Relaxed surfaces of Ca7C3N6F8 (R-3m)

Miller indices refer to the conventional cell with roughly a = 3.8 Å, c = 82.2 Å. A slab's termination, or an adsorbate's site, needn't be the most stable one. Unless it was free, the lattice is the bulk crystal's, which may come from another functional.

A (0001) slab (3 C, 7 Ca, 8 F and 6 N atoms), relaxed in r2SCAN with the first 14 atoms held:
24
Lattice="3.7682 0 0 -1.8841 3.2634 0 0 0 40.9014" pbc="T T F"
N 0 0 12.744
C 0 0 13.973
N 0 0 15.202
Ca 0 2.176 16.41
N 1.884 1.088 17.619
C 1.884 1.088 18.848
N 1.884 1.088 20.077
Ca 0 0 21.285
N 0 2.176 22.494
C 0 2.176 23.723
N 0 2.176 24.951
Ca 1.884 1.088 26.154
F 0 0 26.989
F 1.884 1.088 28.545
F 0 0 7.502
Ca 0 2.176 8.339
F 1.884 1.088 9.166
F 0 2.176 10.704
Ca 1.884 1.088 11.542
Ca 0 0 29.367
F 0 2.176 30.188
F 0 0 31.739
Ca 0 2.176 32.561
F 1.884 1.088 33.398

A (1 0 -1 10) slab (12 C, 28 Ca, 32 F and 24 N atoms), relaxed in r2SCAN:
96
Lattice="3.7682 0 0 0 29.5278 0 0 0 26.2136" pbc="T T F"
F 0 26.367 7.328
F 1.884 23.072 7.508
F 0 19.765 7.752
F 1.884 16.457 8.049
Ca 1.884 27.514 8.097
N 0 1.981 8.267
Ca 0 24.216 8.26
C 0 0.764 8.365
Ca 1.884 20.92 8.492
N 0 29.059 8.493
N 0 7.442 8.574
Ca 1.884 3.449 8.671
N 0 12.888 8.742
C 0 6.237 8.76
Ca 0 17.632 8.764
N 0 5.015 8.972
Ca 1.884 8.906 8.956
C 0 11.693 8.986
F 1.884 25.387 8.997
Ca 1.884 14.354 9.134
F 0 22.086 9.212
N 0 10.481 9.253
F 1.884 18.799 9.476
F 0 15.565 9.797
F 1.884 27.699 10.375
F 0 24.384 10.601
F 1.884 21.092 10.841
Ca 0 28.914 11.048
N 1.884 3.288 11.074
F 0 17.812 11.131
C 1.884 2.088 11.337
Ca 1.884 25.549 11.336
N 1.884 8.729 11.355
Ca 0 4.845 11.485
N 1.884 0.889 11.596
N 1.884 14.149 11.607
Ca 0 22.253 11.565
C 1.884 7.544 11.676
Ca 0 10.28 11.757
Ca 1.884 18.958 11.83
C 1.884 12.967 11.94
N 1.884 6.358 11.991
F 0 26.727 12.015
Ca 0 15.649 12.116
N 1.884 11.786 12.273
F 1.884 23.409 12.284
F 0 20.131 12.541
F 1.884 16.837 12.815
F 0 28.994 13.398
F 1.884 25.7 13.673
N 0 4.517 13.941
F 0 22.422 13.93
Ca 1.884 0.654 14.098
N 0 9.945 14.222
F 1.884 19.104 14.199
C 0 3.336 14.274
Ca 0 26.874 14.383
Ca 1.884 6.023 14.457
C 0 8.76 14.537
N 0 2.155 14.607
N 0 15.415 14.618
Ca 1.884 23.578 14.649
Ca 1.884 11.458 14.728
N 0 7.574 14.858
C 0 14.215 14.876
Ca 0 20.282 14.878
N 0 13.015 15.14
F 1.884 28.019 15.083
Ca 1.884 16.917 15.166
F 0 24.739 15.372
F 1.884 21.447 15.612
F 0 18.132 15.839
F 1.884 0.738 16.416
F 0 27.032 16.738
N 1.884 5.822 16.96
F 1.884 23.745 17.001
Ca 0 1.95 17.08
C 1.884 4.611 17.228
N 1.884 11.288 17.241
F 0 20.444 17.217
Ca 0 7.397 17.257
Ca 1.884 28.199 17.449
N 1.884 3.416 17.472
C 1.884 10.066 17.453
Ca 0 12.855 17.543
N 1.884 8.861 17.639
N 1.884 16.772 17.72
Ca 0 24.911 17.722
C 1.884 15.539 17.849
N 1.884 14.323 17.947
Ca 1.884 21.615 17.954
Ca 0 18.317 18.116
F 0 29.374 18.165
F 1.884 26.066 18.462
F 0 22.759 18.706
F 1.884 19.464 18.885
